Relaxed structures: amorphous Al53Si27Ba20 oxide

A learned potential made each cell by melting and quenching, and DFT then relaxed it at 0 K.

A cell of the glass, with its volume free (Al22Ba8O63Si11), relaxed in r2SCAN+rVV10:
104
Lattice="11.4573 0 0 0 11.4573 0 0 0 11.4573" pbc="T T T"
Al 9.991 0.715 0.163
O 3.781 1.252 0.621
O 0.772 6.864 0.607
Ba 6.427 0.18 0.856
O 4.907 9.606 0.918
O 8.572 9.245 1.291
O 6.552 5.106 1.414
O 9.101 0.761 1.699
Ba 4.333 3.5 1.774
Si 11.41 6.509 1.93
Ba 1.871 11.421 1.993
O 9.972 7.203 2.109
O 11.238 4.913 2.167
O 4.203 7.396 2.214
Ba 8.722 3.332 2.288
Si 4.554 9.012 2.373
Al 9.666 8.834 2.652
O 6.29 2.009 2.83
O 2.603 5.101 2.772
Al 2.744 6.818 2.944
O 10.562 10.336 2.862
Ba 7.239 6.88 3.04
Si 9.409 0.023 3.104
O 0.942 7.124 3.156
O 3.316 9.688 3.153
Al 1.071 4.421 3.252
O 5.919 9.06 3.358
O 1.161 2.743 3.473
O 3.675 1.712 3.839
O 8.057 10.96 3.788
O 10.124 1.196 3.988
Al 5.373 1.46 4.206
O 9.141 8.558 4.314
Al 6.686 10.146 4.536
O 9.118 4.201 4.622
Al 2.191 2.026 4.668
O 2.808 7.197 4.7
O 1.232 0.55 4.917
O 0.504 5.106 4.869
O 5.545 11.365 4.96
Al 0.981 6.856 5.122
Si 11.138 0.959 5.238
Al 10.653 4.082 5.531
O 5.487 2.637 5.638
O 4.073 5.062 5.601
O 7.181 6.211 5.636
Al 10.176 9.137 5.594
O 0.192 8.272 5.67
Ba 3.057 10.014 5.753
O 10.637 10.987 5.94
O 11.079 2.396 6.035
Al 8.275 4.907 6.004
Si 3.479 6.474 6.025
O 6.89 9.12 6.039
O 2.542 2.657 6.274
Al 4.01 3.505 6.279
Al 6.35 7.452 6.488
O 4.625 7.444 6.6
O 9.885 5.144 6.772
O 2.037 6.469 6.806
O 7.516 3.738 7.046
Si 6.278 2.779 7.085
O 9.413 9.344 7.275
Al 7.702 9.356 7.618
O 6.55 1.299 7.67
Al 10.425 10.778 7.746
O 4.963 3.471 7.843
O 4.374 10.211 7.869
O 9.534 0.721 8.148
O 7.104 7.705 8.122
Al 5.471 11.388 8.359
Al 10.219 5.162 8.499
Al 1.808 6.105 8.573
O 7.106 10.639 8.626
Ba 0.742 2.331 8.673
O 0.475 5.002 8.659
O 0.387 10.692 8.659
Al 7.975 0.752 8.79
O 9.688 3.588 9.021
O 3.397 5.493 8.956
O 9.187 6.379 9.19
Al 4.261 4.092 9.403
O 1.538 7.565 9.435
Si 7.871 7.18 9.524
O 2.431 0.402 9.861
O 5.046 0.691 9.872
O 3.254 2.783 9.936
O 7.739 1.947 10.017
Ba 3.956 8.656 10.017
O 8.099 8.622 10.2
Al 1.075 10.833 10.25
Si 8.876 3.07 10.286
O 6.768 6.426 10.443
Si 3.632 1.274 10.475
O 5.461 4.194 10.658
O 8.961 10.982 10.784
Al 0.726 8.119 10.864
O 10.591 8.847 10.944
O 8.144 4.29 11.077
Si 9.122 9.4 11.211
O 1.758 9.518 11.192
O 9.928 2.434 11.329
Si 6.696 5.012 11.28
O 0.177 0.319 11.419

A cell of the glass, with its volume free (Al20Ba8O60Si11), relaxed in r2SCAN+rVV10:
99
Lattice="11.3648 0 0 0 11.3648 0 0 0 11.3648" pbc="T T T"
Ba 8.493 10.344 0.124
Ba 5.789 5.246 0.295
Si 2.347 6.786 0.812
Si 4.585 2.213 1.129
Al 9.097 2.743 1.093
O 1.789 5.264 1.069
Si 0.747 9.311 1.118
O 2.114 10.133 1.202
O 3.463 1.088 1.323
O 8.031 4.158 1.36
O 3.794 6.889 1.446
O 1.154 7.731 1.452
O 10.661 3.236 1.698
O 4.098 3.682 1.661
O 5.937 1.788 1.849
O 8.599 1.24 1.86
O 11.069 10.02 2.147
O 1.705 2.818 2.3
O 7.759 6.713 2.338
Al 3.079 11.078 2.293
Al 2.649 4.309 2.372
O 7.283 9.48 2.564
Si 7.825 5.101 2.702
O 4.514 10.219 2.842
Al 7.253 1.427 2.861
Si 0.226 2.768 2.947
Ba 10.929 6.154 2.985
O 6.313 4.797 3.288
Si 5.988 10 3.433
Al 0.19 11.031 3.511
O 11.116 1.348 3.586
Al 7.476 7.938 3.615
O 8.968 4.757 3.746
O 2.538 5.211 3.828
O 2.007 11.32 3.792
Ba 3.538 7.526 4.05
O 6.486 0.121 4.066
O 0.266 3.87 4.146
O 0.938 7.931 4.083
O 7.535 2.404 4.331
O 5.968 8.706 4.445
Al 6.556 3.936 4.77
O 8.359 7.395 4.991
O 11.172 10.206 5.024
O 2.371 2.631 5.133
Al 1.78 4.401 5.228
Al 2.069 0.925 5.338
O 5.349 2.719 5.344
Si 0.558 8.784 5.343
Al 6.486 1.373 5.352
Ba 9.742 3.506 5.795
O 7.281 4.808 6.035
O 2.022 9.107 6.078
Al 3.84 2.738 6.21
O 0.642 5.365 6.227
O 3.587 0.811 6.328
O 3.25 4.501 6.399
Al 7.948 6.393 6.389
O 11.013 8.098 6.5
O 0.801 0.975 6.683
O 7.255 0.938 6.802
Al 11.119 6.491 7.16
O 9.461 5.836 7.323
O 7.081 7.289 7.579
Si 2.504 8.809 7.616
Ba 6.421 9.737 7.746
Ba 10.41 10.459 7.715
O 3.743 9.79 7.844
O 2.975 7.293 7.887
Al 3.67 0.155 8.008
O 4.214 2.843 8.022
Si 1.175 1.648 8.134
O 9.167 2.275 8.059
O 1.532 3.21 8.134
Al 3.012 4.171 8.095
Si 7.781 1.382 8.306
O 1.242 9.133 8.598
O 5.127 0.42 8.866
O 2.288 0.766 8.879
O 8.293 0.005 8.953
O 11.09 6.795 9.02
O 6.881 2.446 9.084
Al 9.594 5.676 9.142
O 11.275 1.571 9.205
Al 5.21 2.092 9.291
Al 7.018 7.229 9.339
Si 9.994 2.612 9.442
Al 3.633 6.69 9.401
O 10.421 4.157 9.462
O 3.238 5.004 9.566
O 5.298 6.934 9.767
Al 0.747 8.007 9.842
O 8.118 5.993 9.945
O 7.48 8.816 9.86
O 2.271 7.28 10.562
O 9.317 2.182 10.812
O 4.711 2.548 10.895
Ba 1.723 2.959 11.031
O 0.002 9.094 11.029

A cell of the glass, with its volume free (Al22Ba8O63Si11), relaxed in r2SCAN+rVV10:
104
Lattice="11.4143 0 0 0 11.4143 0 0 0 11.4143" pbc="T T T"
Si 2.168 8.282 0.152
O 10.772 4.262 0.392
O 7.133 5.054 0.432
Al 6.783 10.031 0.425
O 3.606 2.867 0.593
O 10.046 7.097 0.619
O 1.412 9.586 0.772
Si 1.174 11.233 0.772
O 10.997 0.034 0.979
O 3.371 7.689 1.075
Al 7.444 1.349 1.197
Ba 2.558 5.207 1.21
O 6.059 8.532 1.263
Al 10.307 5.59 1.449
Al 7.751 3.883 1.534
O 8.799 2.411 1.586
O 7.385 11.088 1.671
O 6.359 2.68 1.843
O 1.93 0.575 1.995
Al 4.587 2.658 1.992
Ba 9.921 9.242 2.161
Ba 11.206 2.493 2.439
O 8.897 4.998 2.381
O 0.239 5.491 2.568
Si 6.234 8.091 2.835
O 4.372 1.104 2.959
O 4.006 3.946 2.992
O 7.778 7.661 3.008
O 3.286 9.514 3.12
Al 2.907 11.28 3.237
O 5.238 7.043 3.539
O 0.816 8.022 3.592
Al 8.39 6.123 3.667
O 5.93 9.475 3.712
Al 0.097 6.458 4.029
Si 1.942 9.045 4.088
O 1.373 10.583 4.164
O 9.836 6.693 4.439
Si 4.968 1.026 4.54
O 7.182 5.179 4.488
Al 3.741 3.743 4.69
Al 4.329 9.405 4.706
O 6.489 0.528 4.789
O 2.056 3.247 4.902
Al 5.688 5.994 4.928
O 3.898 11.229 4.902
O 10.889 3.241 4.966
Al 6.817 10.252 5.043
O 4.759 2.419 5.259
O 0.902 5.626 5.325
O 2.899 8.535 5.318
Ba 8.25 2.751 5.546
O 4.283 5.161 5.521
O 8.356 9.727 5.509
Si 0.752 4.014 5.572
O 9.792 0.523 5.839
Ba 0.871 0.826 6.058
O 5.537 9.534 6.121
O 6.246 7.018 6.261
Si 9.437 10.507 6.474
O 10.668 9.433 6.612
O 0.949 3.909 7.184
Ba 9.062 6.973 7.173
Si 5.801 8.259 7.169
O 8.85 4.451 7.32
Ba 2.704 6.011 7.376
O 4.401 8.05 7.928
O 1.588 8.367 7.994
O 8.851 10.73 7.994
O 2.067 1.616 8.185
O 7.012 8.611 8.159
Al 0.076 9.224 8.166
O 7.154 2.74 8.299
Si 8.054 4.066 8.643
Al 3.076 8.935 8.592
O 0.439 10.877 8.599
Al 1.468 3.148 8.663
O 3.352 10.662 8.738
O 6.308 11.328 8.798
Al 7.564 10.05 8.958
Al 1.894 0.218 9.136
O 7.286 5.415 9.197
O 10.482 8.333 9.265
Al 6.435 1.645 9.432
O 2.712 4.003 9.511
O 10.731 5.624 9.563
O 0.055 2.953 9.669
Al 4.765 11.157 9.653
O 4.672 1.513 9.803
O 9.028 3.577 9.89
Ba 9.88 0.732 10.115
O 5.369 4.079 10.196
Si 10.528 4.157 10.197
Al 3.969 3.083 10.327
O 3.183 8.575 10.306
Si 6.268 5.377 10.518
Al 10.874 7.148 10.46
O 5.417 6.748 10.645
O 8.009 9.865 10.628
O 1.771 0.431 10.832
O 7.315 1.361 10.88
O 5.205 10.01 10.942
O 1.121 7.163 11.118
Al 4.747 8.184 11.384

A cell of the glass, with its volume free (Al20Ba8O58Si10), relaxed in r2SCAN+rVV10:
96
Lattice="11.0748 0 0 0 11.0748 0 0 0 11.0748" pbc="T T T"
Al 11.046 3.344 0.244
O 8.47 4.915 0.279
O 1.27 8.332 0.257
O 6.425 11.054 0.458
O 2.522 10.991 0.588
O 1.42 2.475 0.707
O 0.216 5.004 0.729
Al 9.801 5.948 0.77
Al 2.744 9.13 0.875
O 4.482 4.779 0.993
Al 9.755 0.737 1.384
Si 1.799 1.112 1.408
O 9.841 2.545 1.363
O 3.995 8.017 1.429
O 0.384 0.375 1.998
Ba 6.641 6.135 2.156
Al 6.701 10.96 2.193
O 8.241 0.878 2.308
O 9.265 6.513 2.331
O 7.07 3.537 2.499
O 2.064 9.454 2.533
O 2.726 1.562 2.588
Al 8.564 2.657 2.606
Ba 2.468 4.259 2.637
O 10.327 9.248 2.584
O 7.09 9.386 2.839
Si 0.616 9.994 2.892
O 5.195 0.181 3.015
Al 9.909 7.709 3.389
Al 4.078 1.325 3.59
O 4.575 3.006 3.715
Ba 4.273 8.837 3.796
Si 6.16 3.384 3.89
O 0.413 7.381 4.122
O 9.33 2.716 4.236
Al 7.805 9.529 4.44
O 0.75 10.554 4.406
O 6.726 1.986 4.5
O 1.018 2.186 4.561
O 6.342 4.795 4.621
O 8.83 8.145 4.687
O 0.538 4.817 4.762
O 3.178 0.599 4.98
O 8.673 10.95 5.012
Si 1.531 0.761 5.085
Al 10.836 3.263 5.135
Si 1.032 6.318 5.146
Al 8.284 1.553 5.217
O 2.676 6.445 5.187
O 6.416 9.491 5.588
O 5.38 7.2 6.217
Ba 10.326 9.403 6.511
O 1.005 0.487 6.59
Al 3.791 6.489 6.589
O 0.472 6.753 6.641
O 10.298 3.055 6.747
Ba 5.32 0.803 6.776
O 7.65 1.894 6.789
Si 6.296 8.434 6.834
Ba 7.206 5.226 7.005
O 4.078 4.851 7.163
O 2.881 2.455 7.523
O 7.665 7.931 7.508
O 3.225 7.583 7.831
Al 2.013 0.991 7.855
O 1.617 4.788 8.038
O 5.477 9.265 7.994
Si 3.053 3.97 8.067
Si 0.459 5.935 8.052
O 3.238 10.768 8.063
O 9.55 0.351 8.294
Al 8.25 1.487 8.328
O 10.072 5.317 8.291
Al 10.097 3.565 8.372
Al 3.783 9.1 8.41
O 8.408 3.165 8.955
O 6.873 0.734 9.126
O 0.822 6.949 9.247
O 10.828 9.322 9.274
O 1.359 0.566 9.432
Al 10.729 0.033 9.54
O 3.568 3.928 9.596
O 10.901 2.85 9.688
O 6.194 4.924 9.682
Ba 7.933 9.247 9.884
Al 3.048 11.054 9.965
O 4.416 1.077 10.077
O 3.457 9.305 10.136
Si 0.133 8.067 10.235
Al 7.551 3.98 10.263
Si 5.977 1.084 10.445
Ba 3.164 6.487 10.497
Al 4.987 3.988 10.619
O 6.302 2.674 10.84
O 9.843 7.433 10.834
O 9.723 11.07 10.953

A cell of the glass, with its volume free (Al22Ba8O63Si11), relaxed in r2SCAN+rVV10:
104
Lattice="11.2906 0 0 0 11.2906 0 0 0 11.2906" pbc="T T T"
Al 0.947 10.143 0.103
Ba 9.491 6.402 0.218
O 5.108 9.063 0.239
O 4.622 0.35 0.335
Al 11.129 1.852 0.55
O 0.946 3.32 0.573
O 0.795 0.438 0.678
O 7.688 4.384 0.67
Si 4.016 10.198 0.736
Al 5.973 1.43 0.78
Ba 4.852 6.353 0.873
O 0.261 9.001 1.236
O 7.529 0.784 1.414
O 9.942 1.758 1.824
Al 2.03 3.529 1.959
O 5.349 2.325 2.116
O 0.387 6.48 2.126
Ba 7.795 9.566 2.085
O 3.213 4.828 2.176
O 2.56 1.942 2.336
Si 7.692 4.459 2.282
O 3.731 9.921 2.305
Si 8.493 1.542 2.508
Si 0.07 8.041 2.506
O 8.928 5.44 2.686
O 6.347 5.202 2.783
O 9.762 8.041 2.915
O 7.97 3.027 3.013
O 5.279 7.71 3.149
Al 4.067 1.981 3.226
Ba 1.412 11.152 3.298
O 0.966 3.867 3.444
Al 0.677 5.567 3.599
Al 4.658 9.282 3.679
O 8.414 0.596 3.822
O 0.983 8.482 3.766
Al 3.552 5.002 3.895
Al 9.168 6.682 3.919
O 6.112 10.182 3.93
Al 6.127 6.457 4.008
O 2.227 6.132 4.308
O 3.907 0.708 4.423
O 3.46 3.315 4.392
O 10.648 6.003 4.718
O 7.649 6.861 4.719
Al 1.726 3.005 4.861
O 4.853 5.597 4.926
Al 7.134 11.194 4.91
Al 2.043 7.759 4.981
O 3.449 8.871 5.024
O 0.899 1.55 5.155
O 10.613 10.679 5.562
O 6.36 1.297 5.654
Ba 8.161 2.998 5.949
O 8.021 10.093 5.934
Al 4.652 1.018 5.989
O 9.775 8.154 6.013
Al 10.89 6.841 6.274
Si 9.541 9.757 6.31
Al 0.524 0.361 6.369
O 1.734 3.922 6.364
O 1.214 7.417 6.492
Al 5.197 5.339 6.647
Al 3.361 9.809 6.558
O 1.874 10.636 6.683
O 6.773 4.764 6.879
O 3.68 2.124 7.027
O 4.614 10.883 6.974
O 5.178 7.037 7.125
Si 2.777 3.385 7.456
O 10.134 5.87 7.529
Ba 7.803 7.21 7.567
O 3.88 4.644 7.741
O 0.065 0.975 7.932
O 10.191 3.292 7.851
O 9.678 9.914 7.93
O 3.375 8.781 8.014
Si 4.63 7.854 8.393
O 8.697 1.342 8.618
Si 10.014 4.696 8.648
Si 10.238 1.842 8.674
O 2.071 3.018 8.889
Ba 2.789 0.366 9.033
O 5.935 8.619 8.99
Ba 1.373 7.404 9.17
O 8.569 4.679 9.434
Al 4.099 5.062 9.49
O 4.111 6.838 9.529
Si 10.124 9.654 9.473
O 11.235 4.98 9.704
O 9.967 8.06 9.686
O 0.461 9.885 9.73
Al 8.002 0.568 10.054
O 5.624 4.554 10.092
O 10.669 2.215 10.188
Al 1.305 3.943 10.224
O 6.806 10.627 10.313
Al 7.191 3.837 10.35
O 9.382 10.737 10.447
O 2.663 5.009 10.465
Si 6.398 9.097 10.488
O 6.952 2.053 10.586
O 7.376 8.029 11.183
O 2.675 9.862 11.173

A cell of the glass, with its volume free (Al22Ba8O63Si11), relaxed in r2SCAN+rVV10:
104
Lattice="11.5486 0 0 0 11.5486 0 0 0 11.5486" pbc="T T T"
O 0.288 6.001 0.003
O 11.298 8.54 0.322
O 0.917 11.311 0.404
O 7.384 4.348 0.502
Si 0.899 7.435 0.511
Al 9 0.603 0.56
Al 11.154 10.233 0.56
O 3.395 0.441 0.705
Si 1.867 1.005 0.708
O 8.975 6.551 0.726
Si 4.762 1.246 1.047
O 10.102 3.889 1.129
Si 5.307 8.026 1.17
O 6.213 9.375 1.257
O 4.583 2.807 1.356
Ba 1.447 4.261 1.473
Al 7.693 5.732 1.535
O 6.231 6.738 1.576
O 10.074 1.227 1.869
O 8.151 11.281 1.901
O 1.397 7.062 2.05
O 1.644 1.639 2.213
O 10.696 10.141 2.317
Al 6.575 10.687 2.332
O 5.399 0.474 2.385
O 4.179 8.097 2.361
Al 10.076 2.856 2.498
Al 9.646 11.435 2.942
Al 2.551 7.936 3.006
O 7.81 5.417 3.272
O 1.98 9.574 3.294
O 0.002 3.167 3.425
O 8.652 2.921 3.509
Al 0.38 10.096 3.559
Al 1.044 1.729 3.947
O 11.496 0.315 4.047
O 6.518 10.126 4
Ba 5.175 2.879 4.13
Si 8.44 4.319 4.317
Ba 3.989 10.709 4.337
Ba 6.035 6.912 4.506
O 4.016 5.043 4.613
O 9.111 11.143 4.599
O 2.775 7.331 4.683
O 1.287 5.144 4.754
O 2.485 1.296 4.914
O 9.845 4.794 4.941
Al 11.442 4.132 4.982
O 11.353 9.616 5.132
Si 2.708 5.747 5.229
Al 7.754 10.179 5.234
O 7.241 4.108 5.419
Al 10.655 11.164 5.513
O 8.025 8.474 5.597
O 0.289 2.644 5.807
Al 2.927 1.212 6.642
O 4.482 1.978 6.645
Ba 1.383 8.594 6.717
O 7.547 10.941 6.775
O 2.697 5.829 6.873
O 7.79 6.258 6.936
O 3.013 10.964 6.943
O 10.938 0.316 7.033
Si 8.508 7.709 6.974
Al 7.373 4.571 7.146
O 10.131 7.721 7.117
Al 0.185 1.855 7.345
O 5.18 9.617 7.373
O 10.706 5.048 7.79
Al 6.798 9.899 7.942
O 1.838 1.719 7.965
O 8.55 3.532 7.953
O 5.896 4.244 7.979
Al 5.141 2.685 8.111
Si 3.906 10.266 8.146
O 7.834 8.537 8.229
Al 10.807 6.681 8.355
Si 2.209 5.737 8.462
O 1.001 6.853 8.515
Ba 8.826 0.827 8.642
Si 9.965 3.924 8.627
O 10.836 2.555 8.665
O 6.295 1.561 8.856
O 3.11 9.072 8.874
O 1.745 4.31 9.022
O 4.302 11.395 9.251
O 3.992 2.794 9.43
O 3.447 6.297 9.362
Al 2.266 2.693 9.461
O 6.792 10.677 9.553
Si 5.747 0.378 9.805
O 9.917 7.02 9.772
Al 3.428 7.873 10.141
O 9.66 4.405 10.198
Ba 5.209 4.652 10.727
Ba 8.28 8.665 10.896
O 8.54 1.88 11.091
O 1.736 2.206 11.114
Al 10.137 5.957 11.125
O 4.884 7.827 11.16
O 9.754 10.854 11.23
O 2.205 7.925 11.313
O 5.767 0.807 11.365
Al 8.816 3.522 11.523
